Relaxed structures from a DFT study of In on Ir's site at the coherent twin boundary on (111) in Ir (Fm-3m)

They can include metastable forms and reference structures, such as a clean host or a free molecule. Learned potentials proposed many of the starting structures, and made any amorphous part.

A guest at one site (InIr191), relaxed in r2SCAN:
192
Lattice="8.1569 -4.7094 0 0 9.4187 0 0 0 35.5277" pbc="T T T"
Ir 5.438 -3.14 2.206
Ir 1.359 -0.784 2.204
Ir 4.079 -0.784 2.204
Ir 6.8 -0.786 2.214
Ir 0.001 1.569 2.204
Ir 2.719 1.57 2.213
Ir 5.437 1.569 2.204
Ir 1.36 3.924 2.204
Ir 4.078 3.924 2.204
Ir 6.795 3.923 2.214
Ir 0 6.279 2.206
Ir 2.719 6.282 2.214
Ir 6.8 -3.92 4.431
Ir 5.433 -1.57 4.431
Ir 8.146 -1.563 4.415
Ir 1.359 0.785 4.433
Ir 4.079 0.785 4.433
Ir 6.795 0.789 4.431
Ir 2.719 3.14 4.433
Ir 5.449 3.146 4.415
Ir 1.357 5.49 4.431
Ir 4.081 5.49 4.431
Ir 0.005 7.849 4.431
Ir 2.719 7.836 4.415
Ir 6.797 -2.353 6.64
Ir 0.007 0.004 6.648
Ir 2.719 -0.025 6.614
Ir 5.431 0.004 6.648
Ir 8.155 0 6.64
Ir 1.338 2.367 6.614
Ir 4.1 2.367 6.614
Ir 6.798 2.356 6.64
Ir 2.719 4.701 6.648
Ir 5.439 4.709 6.64
Ir 1.36 7.063 6.64
Ir 4.078 7.063 6.64
Ir 5.438 -3.14 8.878
Ir 8.112 -3.147 8.878
Ir 4.108 -0.82 8.878
Ir 6.801 -0.787 8.878
In 2.719 1.57 8.878
Ir 5.483 1.562 8.878
Ir 6.794 3.922 8.878
Ir 1.343 3.967 8.878
Ir 4.095 3.967 8.878
Ir 0 6.279 8.878
Ir 2.719 6.283 8.878
Ir 1.33 8.598 8.878
Ir 6.797 -2.353 11.117
Ir 0.007 0.004 11.109
Ir 2.719 -0.025 11.143
Ir 5.431 0.004 11.109
Ir 8.155 0 11.117
Ir 1.338 2.367 11.143
Ir 4.1 2.367 11.143
Ir 6.798 2.356 11.117
Ir 2.719 4.701 11.109
Ir 5.439 4.709 11.117
Ir 1.36 7.063 11.117
Ir 4.078 7.063 11.117
Ir 6.8 -3.92 13.325
Ir 5.433 -1.57 13.325
Ir 8.146 -1.563 13.342
Ir 1.359 0.785 13.324
Ir 4.079 0.785 13.324
Ir 6.795 0.789 13.325
Ir 2.719 3.14 13.324
Ir 5.449 3.146 13.342
Ir 1.357 5.49 13.325
Ir 4.081 5.49 13.325
Ir 0.005 7.849 13.325
Ir 2.719 7.836 13.342
Ir 6.8 -0.786 15.543
Ir 2.719 1.57 15.544
Ir 6.795 3.923 15.543
Ir 2.719 6.282 15.543
Ir 5.438 -3.14 15.551
Ir 1.359 -0.784 15.553
Ir 4.079 -0.784 15.553
Ir 0.001 1.569 15.553
Ir 5.437 1.569 15.553
Ir 1.36 3.924 15.553
Ir 4.078 3.924 15.553
Ir 0 6.279 15.551
Ir 6.796 -2.354 17.769
Ir 2.719 0.001 17.767
Ir 5.439 -0.001 17.766
Ir 8.156 0 17.769
Ir 1.36 2.354 17.767
Ir 4.078 2.354 17.767
Ir 6.798 2.356 17.769
Ir 2.719 4.71 17.766
Ir 5.439 4.71 17.769
Ir 8.156 4.709 17.766
Ir 1.36 7.063 17.769
Ir 4.078 7.063 17.769
Ir 6.797 -3.924 19.985
Ir 2.719 -1.569 19.986
Ir 5.438 -1.57 19.985
Ir 1.361 0.786 19.988
Ir 4.077 0.786 19.988
Ir 6.797 0.785 19.985
Ir 0 3.139 19.986
Ir 2.719 3.138 19.988
Ir 5.438 3.139 19.986
Ir 1.359 5.494 19.985
Ir 4.079 5.494 19.985
Ir 0 7.849 19.985
Ir 5.438 -3.14 22.209
Ir 1.359 -0.785 22.208
Ir 4.079 -0.785 22.208
Ir 6.797 -0.785 22.206
Ir 0 1.57 22.208
Ir 2.719 1.57 22.208
Ir 5.438 1.57 22.208
Ir 1.359 3.925 22.208
Ir 4.079 3.925 22.208
Ir 6.798 3.925 22.206
Ir 0 6.279 22.209
Ir 2.719 6.278 22.206
Ir 4.078 -2.355 24.415
Ir 6.797 -2.354 24.415
Ir -0.001 0 24.415
Ir 2.719 0 24.414
Ir 5.439 0 24.415
Ir 1.36 2.355 24.414
Ir 4.078 2.355 24.414
Ir 6.797 2.355 24.415
Ir 0 4.709 24.415
Ir 2.719 4.71 24.415
Ir 5.438 4.709 24.415
Ir 1.36 7.064 24.415
Ir 6.797 -3.924 26.642
Ir 2.719 -1.57 26.642
Ir 5.438 -1.57 26.642
Ir 1.36 0.785 26.642
Ir 4.078 0.785 26.642
Ir 6.798 0.785 26.642
Ir 0 3.139 26.642
Ir 2.719 3.139 26.642
Ir 5.438 3.139 26.642
Ir 1.359 5.494 26.642
Ir 4.079 5.494 26.642
Ir 0 7.849 26.642
Ir 4.078 -2.355 28.87
Ir 6.797 -2.354 28.87
Ir -0.001 0 28.869
Ir 2.719 0 28.87
Ir 5.439 0 28.869
Ir 1.36 2.355 28.87
Ir 4.078 2.355 28.87
Ir 6.797 2.355 28.87
Ir 0 4.709 28.87
Ir 2.719 4.71 28.869
Ir 5.438 4.709 28.87
Ir 1.36 7.064 28.87
Ir 5.438 -3.14 31.076
Ir 1.359 -0.785 31.076
Ir 4.079 -0.785 31.076
Ir 6.797 -0.785 31.078
Ir 0 1.57 31.076
Ir 2.719 1.57 31.076
Ir 5.438 1.57 31.076
Ir 1.359 3.925 31.076
Ir 4.079 3.925 31.076
Ir 6.798 3.925 31.078
Ir 0 6.279 31.076
Ir 2.719 6.278 31.078
Ir 6.797 -3.924 33.299
Ir 2.719 -1.569 33.298
Ir 5.438 -1.57 33.299
Ir 1.361 0.786 33.297
Ir 4.077 0.786 33.297
Ir 6.797 0.785 33.299
Ir 0 3.139 33.298
Ir 2.719 3.138 33.297
Ir 5.438 3.139 33.298
Ir 1.359 5.494 33.299
Ir 4.079 5.494 33.299
Ir 0 7.849 33.299
Ir 6.796 -2.354 35.516
Ir 2.719 0.001 35.518
Ir 5.439 -0.001 35.518
Ir 8.156 0 35.516
Ir 1.36 2.354 35.518
Ir 4.078 2.354 35.518
Ir 6.798 2.356 35.516
Ir 2.719 4.71 35.518
Ir 5.439 4.71 35.516
Ir 8.156 4.709 35.518
Ir 1.36 7.063 35.516
Ir 4.078 7.063 35.516

A guest at one site (InIr191), relaxed in r2SCAN:
192
Lattice="8.1569 -4.7094 0 0 9.4187 0 0 0 35.5277" pbc="T T T"
Ir 5.43 -3.135 2.192
Ir 1.36 -0.785 2.205
Ir 4.076 -0.781 2.209
Ir 6.795 -0.789 2.209
Ir 0 1.57 2.205
Ir 2.727 1.574 2.192
Ir 5.442 1.57 2.209
Ir 1.361 3.92 2.209
Ir 4.081 3.928 2.209
Ir 6.797 3.924 2.205
Ir 0 6.27 2.192
Ir 2.714 6.279 2.209
Ir 6.773 -3.91 4.393
Ir 2.712 -1.566 4.442
Ir 5.435 -1.569 4.432
Ir 1.384 0.799 4.393
Ir 4.081 0.787 4.432
Ir 6.798 0.782 4.432
Ir 0 3.131 4.442
Ir 2.722 3.14 4.432
Ir 5.445 3.144 4.442
Ir 1.358 5.491 4.432
Ir 4.076 5.497 4.432
Ir 0 7.821 4.393
Ir 4.079 -2.355 6.65
Ir 6.778 -2.323 6.649
Ir 2.756 0.001 6.649
Ir 5.438 0 6.644
Ir 6.78 2.323 6.649
Ir 1.379 2.386 6.649
Ir 4.078 2.355 6.65
Ir 0 4.71 6.65
Ir 2.719 4.709 6.644
Ir 5.401 4.71 6.649
Ir 1.377 7.032 6.649
In 0 0 6.665
Ir 5.447 -3.145 8.88
Ir 1.391 -0.803 8.925
Ir 4.08 -0.783 8.884
Ir 6.795 -0.785 8.884
Ir 0 1.606 8.925
Ir 2.71 1.565 8.88
Ir 5.439 1.568 8.884
Ir 1.362 3.925 8.884
Ir 4.077 3.927 8.884
Ir 6.766 3.906 8.925
Ir 0 6.289 8.88
Ir 2.718 6.277 8.884
Ir 4.08 -2.355 11.118
Ir 6.792 -2.353 11.124
Ir 0 0 11.1
Ir 2.723 0.004 11.124
Ir 5.438 0 11.118
Ir 6.799 2.349 11.124
Ir 1.365 2.356 11.124
Ir 4.077 2.354 11.118
Ir 0 4.711 11.118
Ir 2.719 4.709 11.118
Ir 5.433 4.713 11.124
Ir 1.358 7.058 11.124
Ir 6.798 -3.925 13.325
Ir 2.72 -1.571 13.328
Ir 5.438 -1.57 13.326
Ir 1.359 0.784 13.325
Ir 4.079 0.785 13.326
Ir 6.797 0.785 13.326
Ir 0 3.141 13.328
Ir 2.719 3.14 13.326
Ir 5.436 3.139 13.328
Ir 1.36 5.494 13.326
Ir 4.078 5.494 13.326
Ir 0 7.85 13.325
Ir 5.437 -3.139 15.548
Ir 1.359 -0.785 15.547
Ir 4.078 -0.784 15.549
Ir 6.797 -0.785 15.549
Ir 0 1.569 15.547
Ir 2.72 1.57 15.548
Ir 5.439 1.569 15.549
Ir 1.36 3.924 15.549
Ir 4.079 3.925 15.549
Ir 6.798 3.925 15.547
Ir 0 6.279 15.548
Ir 2.718 6.279 15.549
Ir 4.079 -2.355 17.765
Ir 6.798 -2.355 17.767
Ir 0 0 17.767
Ir 2.718 0 17.767
Ir 5.438 0 17.765
Ir 1.359 2.354 17.767
Ir 4.078 2.354 17.765
Ir 6.798 2.355 17.767
Ir 0 4.71 17.765
Ir 2.719 4.709 17.765
Ir 5.438 4.71 17.767
Ir 1.359 7.064 17.767
Ir 6.797 -3.924 19.985
Ir 2.719 -1.57 19.985
Ir 5.438 -1.569 19.985
Ir 1.36 0.785 19.985
Ir 4.079 0.785 19.985
Ir 6.797 0.785 19.985
Ir 0 3.14 19.985
Ir 2.719 3.14 19.985
Ir 5.438 3.14 19.985
Ir 1.36 5.494 19.985
Ir 4.078 5.494 19.985
Ir 0 7.849 19.985
Ir 5.438 -3.14 22.206
Ir 1.359 -0.785 22.207
Ir 4.079 -0.785 22.206
Ir 6.797 -0.785 22.206
Ir 0 1.569 22.207
Ir 2.719 1.57 22.206
Ir 5.438 1.57 22.206
Ir 1.359 3.925 22.206
Ir 4.078 3.924 22.206
Ir 6.798 3.925 22.207
Ir 0 6.279 22.206
Ir 2.719 6.279 22.206
Ir 4.078 -2.355 24.413
Ir 6.797 -2.354 24.413
Ir 0 0 24.413
Ir 2.719 0 24.413
Ir 5.438 0 24.413
Ir 1.36 2.355 24.413
Ir 4.078 2.355 24.413
Ir 6.797 2.354 24.413
Ir 0 4.709 24.413
Ir 2.719 4.709 24.413
Ir 5.438 4.709 24.413
Ir 1.36 7.064 24.413
Ir 6.798 -3.925 26.641
Ir 2.719 -1.57 26.64
Ir 5.438 -1.57 26.64
Ir 1.359 0.785 26.641
Ir 4.078 0.785 26.64
Ir 6.798 0.785 26.64
Ir 0 3.14 26.64
Ir 2.719 3.139 26.64
Ir 5.438 3.139 26.64
Ir 1.359 5.494 26.64
Ir 4.079 5.494 26.64
Ir 0 7.849 26.641
Ir 4.078 -2.354 28.869
Ir 6.797 -2.354 28.867
Ir 0 0 28.868
Ir 2.719 0 28.867
Ir 5.438 0 28.867
Ir 1.36 2.355 28.867
Ir 4.079 2.355 28.869
Ir 6.797 2.354 28.867
Ir 0 4.709 28.869
Ir 2.719 4.709 28.867
Ir 5.437 4.709 28.867
Ir 1.36 7.064 28.867
Ir 5.438 -3.14 31.075
Ir 1.358 -0.784 31.072
Ir 4.078 -0.785 31.076
Ir 6.797 -0.785 31.076
Ir 0 1.568 31.072
Ir 2.719 1.57 31.075
Ir 5.438 1.57 31.076
Ir 1.36 3.924 31.076
Ir 4.078 3.925 31.076
Ir 6.799 3.925 31.072
Ir 0 6.279 31.075
Ir 2.719 6.279 31.076
Ir 6.798 -3.925 33.296
Ir 2.719 -1.57 33.297
Ir 5.437 -1.57 33.296
Ir 1.359 0.785 33.296
Ir 4.079 0.786 33.296
Ir 6.798 0.784 33.296
Ir 0 3.14 33.297
Ir 2.72 3.14 33.296
Ir 5.438 3.139 33.297
Ir 1.359 5.493 33.296
Ir 4.078 5.495 33.296
Ir 0 7.849 33.296
Ir 4.081 -2.356 35.522
Ir 6.798 -2.354 35.51
Ir 0 0 35.517
Ir 2.719 -0.001 35.51
Ir 5.438 0 35.515
Ir 1.359 2.356 35.51
Ir 4.076 2.353 35.522
Ir 6.796 2.355 35.51
Ir 0 4.712 35.522
Ir 2.719 4.709 35.515
Ir 5.437 4.708 35.51
Ir 1.361 7.064 35.51

A guest at one site (InIr191), relaxed in r2SCAN:
192
Lattice="8.1569 -4.7094 0 0 9.4187 0 0 0 35.5277" pbc="T T T"
Ir 5.436 -3.137 2.211
Ir 8.133 -3.126 2.168
Ir 4.071 -0.781 2.218
Ir 6.795 -0.785 2.211
Ir 2.743 1.584 2.168
Ir 5.439 1.572 2.211
Ir 1.359 3.916 2.218
Ir 4.081 3.925 2.211
Ir 6.804 3.929 2.218
Ir 0.001 6.277 2.211
Ir 2.718 6.277 2.211
Ir 1.359 8.606 2.168
Ir 5.437 -1.569 4.441
Ir 8.137 -1.537 4.44
In 1.359 0.785 4.429
Ir 4.117 0.785 4.44
Ir 6.797 0.785 4.441
Ir 5.439 3.14 4.441
Ir 8.138 3.106 4.44
Ir 2.739 3.172 4.44
Ir 1.359 5.493 4.441
Ir 4.078 5.494 4.441
Ir 6.759 5.495 4.44
Ir 2.738 7.816 4.44
Ir 6.804 -2.359 6.647
Ir 4.072 2.351 6.647
Ir 1.359 7.072 6.647
Ir 4.081 -2.355 6.655
Ir 2.738 -0.011 6.696
Ir 5.44 -0.002 6.655
Ir 1.359 2.376 6.696
Ir 6.794 2.354 6.655
Ir 0.001 4.712 6.655
Ir 2.718 4.712 6.655
Ir 5.436 4.707 6.655
Ir 8.138 4.699 6.696
Ir 8.153 -3.138 8.893
Ir 4.084 -0.788 8.905
Ir 6.803 -0.784 8.884
Ir 2.722 1.572 8.893
Ir 5.436 1.565 8.884
Ir 8.154 1.574 8.884
Ir 1.359 3.931 8.905
Ir 4.073 3.925 8.884
Ir 6.792 3.921 8.905
Ir 2.722 6.283 8.884
Ir 5.44 6.274 8.884
Ir 1.359 8.63 8.893
Ir 4.081 -2.355 11.116
Ir 6.797 -2.355 11.117
Ir -0.001 0 11.119
Ir 2.72 0 11.119
Ir 5.439 -0.003 11.116
Ir 1.359 2.355 11.119
Ir 4.078 2.355 11.117
Ir 6.795 2.355 11.116
Ir 0.001 4.712 11.116
Ir 2.717 4.712 11.116
Ir 5.437 4.707 11.116
Ir 1.359 7.064 11.117
Ir 6.797 -3.924 13.325
Ir 2.719 -1.57 13.325
Ir 5.438 -1.57 13.324
Ir 1.359 0.785 13.324
Ir 4.079 0.785 13.325
Ir 6.797 0.785 13.322
Ir 0 3.14 13.325
Ir 2.719 3.14 13.325
Ir 5.438 3.14 13.324
Ir 1.359 5.494 13.324
Ir 4.078 5.494 13.322
Ir 0 7.848 13.325
Ir 5.439 -3.139 15.546
Ir 1.359 -0.785 15.546
Ir 4.079 -0.785 15.546
Ir 6.798 -0.786 15.546
Ir 0 1.57 15.546
Ir 2.719 1.57 15.546
Ir 5.437 1.57 15.546
Ir 1.359 3.925 15.546
Ir 4.078 3.924 15.546
Ir 6.797 3.924 15.546
Ir 0.001 6.28 15.546
Ir 2.718 6.28 15.546
Ir 4.079 -2.355 17.764
Ir 6.797 -2.355 17.764
Ir 0 0 17.764
Ir 2.719 0 17.764
Ir 5.438 0 17.764
Ir 1.359 2.355 17.764
Ir 4.079 2.355 17.764
Ir 6.797 2.355 17.764
Ir 0 4.71 17.764
Ir 2.719 4.71 17.764
Ir 5.438 4.709 17.764
Ir 1.359 7.064 17.764
Ir 6.798 -3.924 19.982
Ir 2.719 -1.57 19.982
Ir 5.438 -1.57 19.983
Ir 1.359 0.785 19.984
Ir 4.078 0.785 19.982
Ir 6.797 0.785 19.982
Ir 0 3.139 19.982
Ir 2.719 3.139 19.982
Ir 5.438 3.14 19.983
Ir 1.359 5.494 19.983
Ir 4.078 5.494 19.982
Ir 0 7.849 19.982
Ir 5.438 -3.14 22.204
Ir 1.359 -0.785 22.204
Ir 4.079 -0.785 22.204
Ir 6.797 -0.785 22.204
Ir 0 1.57 22.204
Ir 2.719 1.57 22.204
Ir 5.438 1.57 22.204
Ir 1.359 3.925 22.204
Ir 4.079 3.924 22.204
Ir 6.797 3.924 22.204
Ir 0 6.279 22.204
Ir 2.719 6.279 22.204
Ir 4.078 -2.355 24.411
Ir 6.797 -2.354 24.411
Ir 0 0 24.411
Ir 2.719 0 24.411
Ir 5.438 0 24.411
Ir 1.359 2.354 24.411
Ir 4.079 2.355 24.411
Ir 6.797 2.355 24.411
Ir 0 4.709 24.411
Ir 2.719 4.709 24.411
Ir 5.438 4.709 24.411
Ir 1.359 7.064 24.411
Ir 6.797 -3.924 26.638
Ir 2.719 -1.57 26.638
Ir 5.437 -1.57 26.64
Ir 1.359 0.785 26.639
Ir 4.079 0.785 26.638
Ir 6.797 0.785 26.637
Ir 0 3.14 26.638
Ir 2.719 3.14 26.638
Ir 5.438 3.14 26.64
Ir 1.359 5.494 26.64
Ir 4.078 5.494 26.637
Ir 0 7.849 26.638
Ir 4.079 -2.354 28.867
Ir 6.798 -2.355 28.866
Ir 0.001 0.001 28.864
Ir 2.718 0.001 28.864
Ir 5.438 0 28.867
Ir 1.359 2.354 28.864
Ir 4.078 2.355 28.866
Ir 6.797 2.355 28.867
Ir 0 4.709 28.867
Ir 2.719 4.709 28.867
Ir 5.438 4.709 28.867
Ir 1.359 7.064 28.866
Ir 5.437 -3.139 31.072
Ir 1.359 -0.785 31.073
Ir 4.078 -0.785 31.074
Ir 6.796 -0.784 31.072
Ir 0 1.57 31.073
Ir 2.719 1.57 31.073
Ir 5.439 1.571 31.072
Ir 1.359 3.925 31.074
Ir 4.08 3.925 31.072
Ir 6.797 3.924 31.074
Ir 0 6.278 31.072
Ir 2.719 6.278 31.072
Ir 6.797 -3.925 33.291
Ir 2.72 -1.57 33.291
Ir 5.44 -1.571 33.302
Ir 1.359 0.785 33.297
Ir 4.079 0.784 33.291
Ir 6.797 0.785 33.296
Ir 0 3.14 33.291
Ir 2.718 3.14 33.291
Ir 5.436 3.138 33.302
Ir 1.359 5.497 33.302
Ir 4.078 5.494 33.296
Ir -0.001 7.849 33.291
Ir 6.788 -2.349 35.499
Ir 2.72 -0.001 35.512
Ir 5.436 0.004 35.518
Ir 8.155 -0.004 35.518
Ir 1.359 2.356 35.512
Ir 4.088 2.36 35.499
Ir 6.802 2.355 35.518
Ir 2.721 4.705 35.518
Ir 5.44 4.713 35.518
Ir 8.156 4.709 35.512
Ir 1.359 7.053 35.499
Ir 4.074 7.064 35.518

A guest at one site (InIr191), relaxed in r2SCAN:
192
Lattice="8.1569 -4.7094 0 0 9.4187 0 0 0 35.5277" pbc="T T T"
Ir 0.007 0.004 -0.001
Ir 5.431 0.004 -0.001
Ir 2.719 4.701 -0.001
Ir 5.438 -3.14 2.217
Ir 8.117 -3.14 2.217
Ir 4.099 -0.819 2.217
Ir 6.798 -0.785 2.217
In 2.719 1.57 2.218
Ir 5.477 1.569 2.217
Ir 6.797 3.924 2.217
Ir 1.34 3.959 2.217
Ir 4.098 3.959 2.217
Ir 0 6.279 2.217
Ir 2.719 6.28 2.217
Ir 1.339 8.6 2.217
Ir 2.719 -1.561 4.438
Ir 5.441 -1.569 4.447
Ir 6.798 0.782 4.447
Ir 0.007 3.135 4.438
Ir 5.431 3.135 4.438
Ir 8.154 3.14 4.447
Ir 1.361 5.496 4.447
Ir 4.077 5.496 4.447
Ir 6.796 5.492 4.447
Ir 1.335 0.771 4.487
Ir 4.103 0.771 4.487
Ir 2.719 3.168 4.487
Ir 4.08 -2.351 6.655
Ir 6.8 -2.358 6.655
Ir 2.719 -0.001 6.661
Ir 5.449 -0.006 6.674
Ir 1.359 2.355 6.661
Ir 4.079 2.355 6.661
Ir 6.795 2.351 6.655
Ir 0.004 4.709 6.655
Ir 2.719 4.722 6.674
Ir 5.434 4.709 6.655
Ir 8.146 4.703 6.674
Ir 1.358 7.068 6.655
Ir 5.438 -3.14 8.887
Ir 1.359 -0.785 8.892
Ir 4.079 -0.785 8.892
Ir 6.795 -0.783 8.88
Ir 0 1.57 8.892
Ir 2.719 1.57 8.884
Ir 5.438 1.57 8.892
Ir 1.359 3.925 8.892
Ir 4.079 3.925 8.892
Ir 6.8 3.926 8.88
Ir 0 6.279 8.887
Ir 2.719 6.276 8.88
Ir 6.796 -2.353 11.114
Ir 0 0 11.117
Ir 2.719 0 11.115
Ir 5.438 0 11.117
Ir 8.155 0 11.114
Ir 1.359 2.355 11.115
Ir 4.079 2.355 11.115
Ir 6.798 2.356 11.114
Ir 2.719 4.71 11.117
Ir 5.44 4.709 11.114
Ir 1.36 7.062 11.114
Ir 4.078 7.062 11.114
Ir 6.797 -3.925 13.323
Ir 2.719 -1.57 13.321
Ir 5.438 -1.57 13.323
Ir 1.359 0.785 13.323
Ir 4.079 0.785 13.323
Ir 6.798 0.785 13.323
Ir 0 3.14 13.321
Ir 2.719 3.14 13.323
Ir 5.438 3.14 13.321
Ir 1.36 5.495 13.323
Ir 4.078 5.495 13.323
Ir 0 7.849 13.323
Ir 5.438 -3.14 15.545
Ir 1.36 -0.785 15.544
Ir 4.078 -0.785 15.544
Ir 6.797 -0.785 15.542
Ir 0 1.57 15.544
Ir 2.719 1.57 15.543
Ir 5.438 1.57 15.544
Ir 1.359 3.924 15.544
Ir 4.079 3.924 15.544
Ir 6.798 3.925 15.542
Ir 0 6.279 15.545
Ir 2.719 6.279 15.542
Ir 4.078 -2.354 17.762
Ir 6.798 -2.354 17.762
Ir 0 0 17.762
Ir 2.719 0 17.762
Ir 5.438 0 17.762
Ir 1.36 2.355 17.762
Ir 4.078 2.355 17.762
Ir 6.797 2.355 17.762
Ir 0 4.709 17.762
Ir 2.719 4.709 17.762
Ir 5.438 4.709 17.762
Ir 1.36 7.064 17.762
Ir 6.797 -3.925 19.981
Ir 2.719 -1.57 19.981
Ir 5.438 -1.57 19.981
Ir 1.359 0.785 19.981
Ir 4.079 0.785 19.981
Ir 6.797 0.784 19.981
Ir 0 3.14 19.981
Ir 2.719 3.14 19.981
Ir 5.438 3.14 19.981
Ir 1.36 5.495 19.981
Ir 4.078 5.495 19.981
Ir 0 7.849 19.981
Ir 5.438 -3.14 22.202
Ir 1.36 -0.785 22.202
Ir 4.078 -0.785 22.202
Ir 6.797 -0.785 22.202
Ir 0 1.57 22.202
Ir 2.719 1.57 22.201
Ir 5.438 1.57 22.202
Ir 1.359 3.924 22.202
Ir 4.079 3.924 22.202
Ir 6.797 3.924 22.202
Ir 0 6.279 22.202
Ir 2.719 6.279 22.202
Ir 4.078 -2.355 24.409
Ir 6.797 -2.355 24.409
Ir 0 0 24.409
Ir 2.719 0 24.408
Ir 5.438 0 24.409
Ir 1.36 2.355 24.408
Ir 4.078 2.355 24.408
Ir 6.798 2.355 24.409
Ir 0 4.709 24.409
Ir 2.719 4.71 24.409
Ir 5.438 4.709 24.409
Ir 1.359 7.064 24.409
Ir 6.797 -3.924 26.638
Ir 2.719 -1.569 26.637
Ir 5.438 -1.57 26.638
Ir 1.36 0.785 26.634
Ir 4.078 0.785 26.634
Ir 6.797 0.785 26.638
Ir 0.001 3.139 26.637
Ir 2.719 3.139 26.634
Ir 5.437 3.139 26.637
Ir 1.359 5.494 26.638
Ir 4.079 5.494 26.638
Ir 0 7.849 26.638
Ir 6.796 -2.354 28.864
Ir 2.719 0 28.864
Ir 5.439 -0.001 28.865
Ir 8.156 0 28.864
Ir 1.36 2.354 28.864
Ir 4.078 2.354 28.864
Ir 6.798 2.356 28.864
Ir 2.719 4.711 28.865
Ir 5.439 4.71 28.864
Ir 8.156 4.709 28.865
Ir 1.36 7.063 28.864
Ir 4.078 7.063 28.864
Ir 5.438 -3.14 31.072
Ir 1.359 -0.785 31.067
Ir 4.079 -0.785 31.067
Ir 6.8 -0.786 31.079
Ir 0 1.569 31.067
Ir 2.719 1.57 31.073
Ir 5.438 1.569 31.067
Ir 1.36 3.925 31.067
Ir 4.078 3.925 31.067
Ir 6.795 3.923 31.079
Ir 0 6.279 31.072
Ir 2.719 6.282 31.079
Ir 6.8 -3.921 33.297
Ir 5.433 -1.57 33.297
Ir 8.148 -1.565 33.279
Ir 1.359 0.784 33.292
Ir 4.079 0.784 33.292
Ir 6.795 0.789 33.297
Ir 2.719 3.141 33.292
Ir 5.446 3.145 33.279
Ir 1.357 5.49 33.297
Ir 4.081 5.49 33.297
Ir 0.005 7.849 33.297
Ir 2.719 7.839 33.279
Ir 6.796 -2.352 35.518
Ir 2.719 -0.027 35.477
Ir 8.154 0 35.518
Ir 1.336 2.368 35.477
Ir 4.102 2.368 35.477
Ir 6.799 2.357 35.518
Ir 5.441 4.71 35.518
Ir 1.361 7.061 35.518
Ir 4.077 7.061 35.518
